Relaxed structures: amorphous Zn75Al25 oxide

A learned potential made each cell by melting and quenching, and DFT then relaxed it at 0 K.

A cell of the glass, with its volume free (Al12O54Zn36), relaxed in r2SCAN+rVV10:
102
Lattice="10.6182 0 0 0 10.6182 0 0 0 10.6182" pbc="T T T"
O 2.72 1.908 0.12
Zn 4.362 0.728 0.284
O 5.428 4.163 0.334
Zn 2.751 6.386 0.582
Zn 3.642 3.52 0.743
Zn 9.987 7.01 0.671
Al 4.941 8.432 0.704
O 3.528 9.507 0.754
O 0.491 10.374 1.041
Zn 1.163 1.594 1.28
O 7.815 3.003 1.353
O 1.109 6.571 1.422
O 0.238 3.334 1.508
Zn 6.762 5.537 1.473
O 7.861 0.108 1.75
Zn 7.291 8.889 1.783
O 8.875 5.537 1.872
O 4.927 1.489 2.005
O 9.047 8.189 2.048
Al 9.214 3.806 2.064
O 5.658 7.987 2.284
Zn 2.159 9.697 2.324
Zn 9.673 10.088 2.352
Zn 6.796 1.548 2.469
O 3.093 3.574 2.711
O 3.325 6.619 2.844
O 2.096 1.022 2.93
Al 3.639 1.897 3.085
Al 1.556 6.88 3.079
O 6.211 5.13 3.206
Zn 8.599 6.77 3.325
Zn 1.144 3.804 3.539
O 1.004 8.489 3.473
Zn 4.302 4.973 3.58
Al 4.428 7.793 3.579
O 3.693 9.365 3.595
O 9.269 3.537 3.784
O 10.022 0.193 4.118
O 1.056 5.656 4.233
O 7.109 1.995 4.327
Zn 7.301 3.973 4.282
Zn 1.137 0.9 4.705
O 4.104 1.444 4.73
Zn 9.055 1.778 4.665
Zn 10.524 9.01 4.997
Al 3.824 10.317 5.036
O 8.11 7.283 5.09
O 4.691 7.192 5.203
O 1.239 2.792 5.267
O 4.145 4.306 5.345
Zn 6.211 1.105 5.747
Zn 6.358 8.047 5.749
O 5.394 9.901 5.725
Zn 3.12 2.75 5.86
O 2.279 10.402 5.857
Al 0.747 5.893 5.954
O 7.01 4.897 6.114
O 9.844 5.082 6.339
Al 8.35 6 6.324
O 0.438 7.559 6.349
O 9.189 2.127 6.607
Al 5.36 4.411 6.56
O 10.046 9.777 6.783
O 5.83 2.754 6.944
Zn 0.055 3.314 6.878
Zn 3.945 7.041 7.102
O 1.883 5.433 7.218
Zn 1.432 9.363 7.2
O 7.018 0.491 7.534
Zn 7.672 2.8 7.514
Zn 8.949 0.443 7.623
O 5.718 7.924 7.65
O 3.338 2.687 7.826
Zn 9.656 8.19 7.763
Zn 5.569 9.839 7.795
O 4.474 5.189 7.92
O 8.297 6.854 7.883
O 2.545 7.95 8.19
Al 2.679 4.284 8.308
Zn 5.051 1.778 8.4
O 0.99 3.259 8.582
Zn 1.077 6.752 8.718
O 4.215 0.067 8.873
Zn 2.049 1.588 8.874
O 1.352 10.434 8.953
Zn 6.913 7.741 9.129
O 7.744 3.701 9.175
Zn 8.588 5.402 9.295
Zn 2.962 9.314 9.484
O 9.179 0.257 9.551
Zn 5.274 5.598 9.624
O 10.388 8.28 9.644
O 10.41 5.681 9.742
Al 10.611 9.998 9.998
O 6.1 1.594 10.095
O 2.636 4.755 10.06
O 7.086 6.239 10.333
Zn 7.474 0.225 10.362
Zn 0.689 4.093 10.356
Al 6.808 3.127 10.543
O 4.317 7.071 10.46
O 6.39 9.098 10.496

A cell of the glass, with its volume free (Al12O54Zn36), relaxed in r2SCAN+rVV10:
102
Lattice="10.585 0 0 0 10.585 0 0 0 10.585" pbc="T T T"
O 4.386 2.781 0.129
Zn 8.891 9.127 0.059
Zn 10.115 3.755 0.276
O 5.637 5.389 0.509
Zn 9.062 6.43 0.504
O 5.959 8.189 0.529
Zn 1.293 8.213 0.56
O 9.228 0.331 1.03
Zn 4.142 7.979 0.981
Zn 3.216 0.122 1.139
O 1.638 1.206 1.059
O 6.936 1.654 1.171
O 8.627 4.792 1.391
Al 5.328 2.286 1.533
Zn 1.815 3.07 1.527
O 8.722 7.96 1.631
Zn 4.163 5.085 1.708
O 2.687 8.978 1.863
Zn 6.851 5.022 2.074
O 0.901 7.111 2.147
O 10.484 3.038 2.153
Zn 6.834 7.933 2.22
O 4.484 0.991 2.342
Zn 7.871 0.466 2.437
Zn 0.012 1.11 2.39
O 2.629 4.398 2.491
O 5.544 3.67 2.623
O 3.889 6.88 2.901
Zn 9.887 7.346 3.115
Al 2.294 7.7 3.069
O 6.564 9.674 3.138
Zn 9.368 4.257 3.151
O 6.534 6.443 3.41
O 0.934 0.132 3.701
Al 5.292 0.214 3.694
O 8.784 0.515 4.231
Zn 2.555 0.826 4.254
Al 4.995 6.547 4.273
O 6.304 1.472 4.414
Zn 2.654 4.221 4.363
O 9.595 5.823 4.44
Zn 5.356 3.307 4.528
O 4.004 10.159 4.6
O 8.579 3.337 4.7
O 9.303 8.412 4.716
Zn 7.648 9.461 4.72
O 1.923 7.813 4.79
O 3.538 2.473 4.854
Zn 10.392 10.028 5.002
Al 7.904 1.796 5.065
O 4.371 5.1 5.092
O 1.28 4.641 5.65
O 4.979 7.701 5.604
Zn 10.013 4.089 5.72
Al 9.062 6.954 5.676
Zn 3.327 8.85 5.755
Zn 1.529 6.517 6.134
O 2.254 0.776 6.344
O 7.469 6.72 6.395
Al 3.631 1.865 6.511
O 5.981 3.33 6.466
O 7.155 9.398 6.535
O 7.919 1.523 6.849
Al 6.231 7.95 6.8
Zn 7 4.902 6.946
O 10.309 10.29 7.034
O 0.144 2.643 7.133
Zn 4.214 4.853 7.066
O 10.213 7.103 7.119
Al 0.863 1.063 7.321
O 4.858 0.944 7.403
Al 6.297 1.949 7.528
Zn 1.563 3.983 7.529
O 8.905 4.703 7.513
O 2.525 8.778 7.561
Zn 8.409 10.303 7.624
O 3.298 3.136 7.705
O 2.502 5.847 7.782
Zn 0.61 8.733 7.997
Zn 8.993 2.841 8.088
O 5.632 5.291 8.348
Al 9.374 6.162 8.429
O 5.42 8.086 8.363
Zn 3.337 10.384 8.391
Zn 3.573 7.414 8.538
O 1.671 0.926 8.881
O 6.908 2.442 9.125
O 8.182 7.067 9.366
O 7.705 10.35 9.482
Zn 2.857 2.379 9.609
Zn 5.627 3.921 9.73
Zn 6.258 6.714 9.71
Zn 5.885 9.589 9.706
O 9.48 2.157 9.825
O 10.404 5.701 9.792
Zn 1.814 5.571 9.86
O 0.163 9.129 9.875
O 1.522 3.724 10.148
O 4.115 10.156 10.099
Zn 0.325 0.634 10.295
Al 7.94 1.385 10.337
O 2.82 7.114 10.332

A cell of the glass, with its volume free (Al12O54Zn36), relaxed in r2SCAN+rVV10:
102
Lattice="10.771 0 0 0 10.771 0 0 0 10.771" pbc="T T T"
O 4.983 3.382 0.013
Zn 3.07 4.03 0.087
Zn 0.842 1.766 0.284
O 2.948 5.937 0.342
Zn 7.017 5.659 0.375
O 5.994 7.422 0.708
O 8.664 3.708 0.807
Al 9.77 5.07 0.795
Zn 1.619 9.022 0.753
O 0.403 10.581 0.839
Zn 9.838 7.952 1.149
O 3.466 8.735 1.088
O 8.68 6.404 1.232
O 8.162 1.207 1.334
Zn 9.199 10.406 1.358
Zn 4.435 6.589 1.557
Zn 6.276 0.686 1.655
Al 5.214 3.539 1.725
Zn 1.682 6.243 1.892
O 0.251 4.915 2.031
O 5.898 5.125 2.046
O 0.649 2.183 2.141
Zn 7.261 7.667 2.194
O 0.776 7.927 2.217
O 2.832 0.428 2.329
O 3.546 3.537 2.312
O 8.709 8.944 2.549
Al 3.787 9.772 2.477
O 6.168 2.4 2.628
O 5.512 9.987 2.585
Zn 8.087 2.742 2.702
Zn 0.903 0.423 2.789
Al 0.229 3.521 3.127
O 3.261 6.374 3.127
Zn 3.313 1.949 3.335
O 9.49 3.065 3.902
Zn 3.115 4.62 3.912
Zn 1.322 8.504 3.947
Zn 6.072 5.111 4.009
O 6.197 7.392 3.962
O 3.266 9.1 4.032
Zn 6.403 9.368 4.131
O 1.438 3.76 4.406
Zn 9.342 9.462 4.352
O 0.374 10.286 4.411
Zn 4.236 7.427 4.467
O 7.71 5.046 4.883
O 7.778 10.444 4.908
O 3.727 1.567 5.132
O 4.574 4.62 5.248
Zn 3.671 10.47 5.413
Zn 7.515 6.842 5.488
Zn 8.957 3.837 5.59
O 1.12 7.568 5.565
O 9.033 7.995 5.6
O 5.37 9.672 5.995
Al 1.129 3.688 6.138
Zn 10.344 6.627 6.095
Zn 4.947 2.602 6.16
Zn 0.79 0.012 6.291
O 3.706 7.051 6.307
O 10.536 4.756 6.443
Al 6.853 10.62 6.363
O 6.598 1.511 6.647
Al 3.878 5.325 6.791
Al 2.244 7.92 6.82
O 0.916 2.031 6.852
O 2.428 9.717 6.871
O 2.577 4.158 7.018
O 6.577 6.716 7.161
O 8.799 3.174 7.506
O 5.938 3.798 7.474
Zn 5.604 8.292 7.462
Zn 9.002 8.766 7.466
O 10.231 10.426 7.727
Al 7.171 2.626 7.844
O 7.294 9.682 7.801
Zn 10.095 1.731 7.975
O 9.732 7.016 8.025
O 4.067 1.349 8.196
Zn 2.491 2.496 8.171
Al 6.176 5.379 8.218
O 1.787 7.123 8.322
Zn 3.711 10.304 8.27
Zn 9.212 5.02 8.44
O 4.456 5.632 8.462
O 4.344 8.638 8.939
Al 0.271 6.898 9.191
O 7.259 1.879 9.444
O 7.445 5.13 9.367
Zn 3.381 6.891 9.458
Zn 7.256 10.497 9.572
Zn 10.33 10.075 9.665
Zn 5.063 1.79 9.796
O 9.99 1.668 9.893
O 2.117 2.664 10.014
O 10.516 5.387 9.982
O 0.29 8.233 10.311
O 8.637 9.551 10.446
O 5.623 0.074 10.627
Al 8.518 2.211 10.676
Zn 5.12 8.985 10.752

A cell of the glass, with its volume free (Al12O54Zn36), relaxed in r2SCAN+rVV10:
102
Lattice="10.6717 0 0 0 10.6717 0 0 0 10.6717" pbc="T T T"
O 1.406 9.735 0.027
O 4.098 8.629 0.123
Zn 4.947 1.727 0.241
Zn 2.143 1.943 0.193
O 7.095 4.426 0.203
Zn 6.043 8.513 0.196
Zn 9.777 0.95 0.414
Al 3.037 7.268 0.419
Zn 7.613 2.523 0.471
O 7.75 7.325 0.492
O 4.229 5.998 0.75
O 3.488 0.643 0.775
O 1.22 4.677 0.876
Zn 10.383 3.498 1.174
O 0.617 1.687 1.283
Zn 2.999 4.369 1.346
Zn 8.615 8.966 1.342
Zn 7.867 5.706 1.649
Zn 0.256 6.437 1.577
O 1.969 7.333 1.792
O 6.704 9.277 1.83
Zn 1.193 10.45 1.859
O 8.422 1.556 2.154
O 5.562 1.823 2.162
O 9.204 4.414 2.428
O 10.07 9.743 2.354
Zn 6.928 0.374 2.53
Zn 4.761 6.053 2.671
O 4.05 4.273 2.887
Zn 4.438 0.363 3.203
O 6.69 6.421 3.181
O 9.944 6.92 3.171
O 2.732 10.202 3.178
Al 5.103 3.009 3.418
Zn 8.239 3.034 3.437
Zn 2.496 8.191 3.388
Zn 6.13 8.371 3.528
Zn 9.59 0.627 3.611
O 4.273 7.558 3.826
O 6.557 3.78 3.995
Zn 10.03 8.598 4.026
Zn 10.036 5.274 4.111
O 0.718 1.078 4.162
O 6.059 10.226 4.15
O 4.365 1.907 4.537
Al 6.797 5.415 4.639
Al 1.866 10.574 4.69
O 1.243 8.888 4.808
O 9.086 9.999 5.026
O 9.02 2.483 5.133
O 0.671 4.406 5.224
Zn 0.39 2.527 5.362
O 8.378 5.221 5.412
Zn 4.129 6.915 5.636
O 5.556 5.601 5.84
Zn 7.182 9.957 5.811
O 2.785 0.381 6.131
O 7.311 7.983 6.061
Al 4.281 1.363 6.174
Al 8.571 3.68 6.341
O 2.399 6.434 6.428
Zn 8.773 6.913 6.63
Zn 1.23 8.07 6.573
Al 0.986 5.292 6.709
Zn 9.927 10.603 6.675
O 5.636 0.413 6.813
O 10.584 6.678 6.935
O 0.44 1.424 7.011
Zn 5.401 4.166 7.082
O 4.039 2.712 7.276
O 7.159 3.328 7.379
O 4.54 7.843 7.367
O 8.243 0.111 7.64
O 9.731 4.057 7.602
Zn 6.35 7.262 7.624
O 0.854 9.642 7.671
Al 1.901 0.481 7.754
Zn 6.831 1.476 7.995
Zn 4.917 9.653 7.964
O 1.681 4.48 8.184
Zn 3.326 6.575 8.215
Zn 0.054 2.675 8.511
O 7.74 6.116 8.455
Al 3.133 3.442 8.634
O 4.366 4.943 8.595
O 3.303 10.421 8.683
O 1.92 1.976 8.924
O 9.315 8.368 8.932
Zn 8.211 4.207 9.036
O 6.525 8.978 9.023
Al 8.145 9.709 9.01
Zn 0.54 8.649 9.37
O 2.047 7.083 9.613
Zn 0.916 5.406 9.701
Al 8.673 6.934 9.711
O 6.468 1.688 9.857
O 9.448 2.828 10.141
Zn 5.319 4.795 10.277
O 3.659 3.281 10.42
Al 3.111 10.012 10.362
O 10.004 6.115 10.472
O 8.602 10.338 10.559

A cell of the glass, with its volume free (Al12O54Zn36), relaxed in r2SCAN+rVV10:
102
Lattice="10.6867 0 0 0 10.6867 0 0 0 10.6867" pbc="T T T"
Zn 4.893 0.595 0.177
O 0.554 0.62 0.383
O 4.984 9.318 0.418
Zn 3.889 3.473 0.531
O 1.927 7.858 0.52
O 3.341 1.649 0.553
O 10.477 3.31 0.735
O 2.455 4.946 0.845
Zn 0.764 9.443 0.779
Zn 5.108 5.911 0.978
Al 7.833 0.621 1.249
O 9.636 6.065 1.158
O 6.969 6.719 1.168
O 8.092 9.566 1.435
Zn 3.466 8.565 1.539
O 6.253 1.279 1.611
Al 10.613 1.705 1.601
Zn 7.006 3.263 1.592
Zn 6.393 8.664 1.599
O 5.28 4.13 1.776
Al 9.918 4.508 1.928
O 8.943 1.64 2.067
Zn 2.605 1.189 2.252
O 4.052 6.882 2.388
O 0.147 8.806 2.609
O 8.295 4.451 2.725
Al 7.704 6.171 2.719
O 2.823 9.932 2.669
Zn 2.42 5.494 2.78
O 0.917 1.795 3.003
Zn 9.136 9.371 3.145
O 0.333 4.718 3.266
Zn 10.685 6.837 3.331
Zn 5.643 1.619 3.352
O 5.692 8.892 3.401
O 3.814 1.67 3.743
O 6.291 6.045 3.744
O 8.781 7.194 3.744
Zn 5.206 4.4 3.766
Al 5.053 7.298 3.791
Zn 1.605 8.975 3.98
O 1.741 6.995 4.072
O 3.363 4.595 4.244
Zn 3.882 10.407 4.263
O 8.225 10.499 4.322
Zn 0.477 3.051 4.4
O 6.381 2.957 4.504
Zn 8.09 3.825 4.687
Zn 6.624 9.669 5.034
Zn 3.372 2.863 5.201
O 4.386 7.253 5.4
O 9.392 2.481 5.474
Zn 2.752 6.131 5.482
Al 8.521 7.071 5.532
O 2.369 9.915 5.484
O 5.156 0.042 5.7
Al 8.898 0.716 5.664
O 8.192 5.376 5.876
O 7.062 7.973 5.923
O 1.559 2.57 5.977
Zn 5.956 1.859 6.244
Zn 1.293 0.567 6.421
O 10.199 10.536 6.434
O 9.914 7.498 6.518
Al 5.569 7.432 6.702
O 7.579 0.985 6.774
O 4.454 2.888 6.819
Zn 3.703 9.983 6.997
O 2.6 5.15 7.096
O 10.536 4.329 7.227
Al 9.363 2.991 7.253
Al 1.514 3.786 7.308
Al 7.532 5.248 7.524
O 5.893 5.887 7.496
Zn 9.552 9.085 7.608
O 4.809 8.615 7.738
O 7.718 3.513 7.767
Zn 4.351 4.714 7.838
Zn 10.392 6.165 7.857
O 2.5 0.46 8.065
Zn 6.995 0.085 8.403
Zn 3.749 2.007 8.516
O 10.069 1.957 8.478
O 7.824 9.087 8.529
O 8.559 6.053 8.708
O 1.928 3.02 8.855
O 5.51 1.119 9.068
Zn 1.074 1.158 9.249
Zn 6.417 2.916 9.213
O 4.685 3.722 9.462
O 1.02 5.933 9.458
Zn 4.865 8.278 9.53
O 10.409 8.819 9.748
Zn 9.049 2.458 9.993
O 4.184 6.566 10.062
O 8.072 0.771 10.212
Zn 1.156 4.057 10.248
Zn 8.679 9.488 10.179
Al 2.483 6.391 10.429
Zn 8.041 5.724 10.479
O 7.695 3.754 10.554
Zn 10.563 7.134 10.561

A cell of the glass, with its volume free (Al12O54Zn36), relaxed in r2SCAN+rVV10:
102
Lattice="10.6358 0 0 0 10.6358 0 0 0 10.6358" pbc="T T T"
Zn 0.889 2.582 0.112
Al 5.711 7.378 0.07
O 9.901 6.49 0.287
O 4.142 8.187 0.363
Al 7.006 2.97 0.496
Zn 2.258 8.648 0.77
O 7.751 1.445 0.942
Zn 9.441 0.542 1.035
O 7.86 4.348 1.111
O 5.387 2.744 1.216
O 0.642 4.316 1.303
O 9.267 9.282 1.338
O 6.784 7.108 1.411
O 2.321 2.269 1.492
O 6.073 10.043 1.523
O 3.439 4.702 1.599
O 2.886 10.161 1.8
Zn 7.523 8.77 1.925
Zn 10.489 6.06 2.137
O 1.086 7.912 2.22
Zn 4.471 9.084 2.258
O 0.24 0.598 2.495
Al 2.028 0.848 2.49
Zn 6.531 1 2.49
Zn 7.272 5.568 2.489
Al 4.556 3.569 2.623
Al 1.913 4.118 2.569
Zn 10.572 9.316 2.866
O 3.871 7.241 3.133
O 9.037 5.96 3.439
O 5.632 4.829 3.459
Al 2.16 7.298 3.468
Zn 9.825 1.86 3.564
O 1.422 5.687 3.587
O 5.275 1.91 3.743
O 0.435 3.208 3.828
O 3.183 3.586 3.764
O 7.5 8.783 3.861
O 8.076 1.302 3.976
O 4.874 9.721 4.149
O 2.555 0.932 4.182
Al 4.625 6.103 4.224
Zn 8.943 7.579 4.462
Al 4.246 0.68 4.589
Zn 6.809 2.702 4.731
Zn 9.785 4.538 4.667
O 9.968 9.295 4.747
Zn 1.925 2.709 5.007
Al 6.132 8.804 4.95
Zn 8.308 10.312 5.005
O 2.038 8.059 5.06
O 5.72 7.115 5.269
O 7.943 4.123 5.369
O 3.606 5.595 5.652
Zn 1.635 5.943 5.78
Zn 7.148 5.782 5.978
Zn 0.549 8.93 6.172
Zn 3.126 9.232 6.183
O 4.203 0.262 6.339
Zn 4.456 3.815 6.269
O 0.303 4.621 6.254
O 8.519 7.064 6.254
O 6.866 9.734 6.287
O 5.924 2.456 6.54
O 2.82 2.851 6.7
Zn 4.603 6.67 7.085
O 5.757 5.136 7.241
O 0.634 7.167 7.216
O 1.524 10.202 7.231
Zn 7.523 3.285 7.255
O 9.301 2.6 7.45
Zn 5.835 0.713 7.502
Zn 2.888 1.016 7.541
Al 9.552 6.943 7.644
Al 10.19 4.067 7.728
O 3.675 8.153 7.765
Zn 7.535 9.081 8.052
O 9.103 5.366 8.364
Zn 2.35 3.422 8.468
Zn 1.944 7.593 8.618
O 9.188 8.342 8.609
O 7.409 0.331 8.689
Zn 8.805 1.556 8.961
Zn 5.675 4.311 8.977
Zn 0.962 0.002 9.111
O 0.624 3.892 9.108
O 4.755 0.483 9.344
O 2.222 1.524 9.319
Zn 4.378 9.221 9.273
O 7.189 3.198 9.374
O 6.279 8.484 9.447
O 3.892 3.69 9.574
O 2.447 6.108 9.777
O 1.139 8.87 9.881
O 10.298 1.157 10.085
O 5.293 5.789 10.172
Zn 8.558 5.264 10.253
Zn 0.773 5.442 10.332
Zn 6.454 10.595 10.347
Zn 9.902 8.355 10.391
Zn 3.814 1.85 10.571
Al 3.697 5.178 10.583
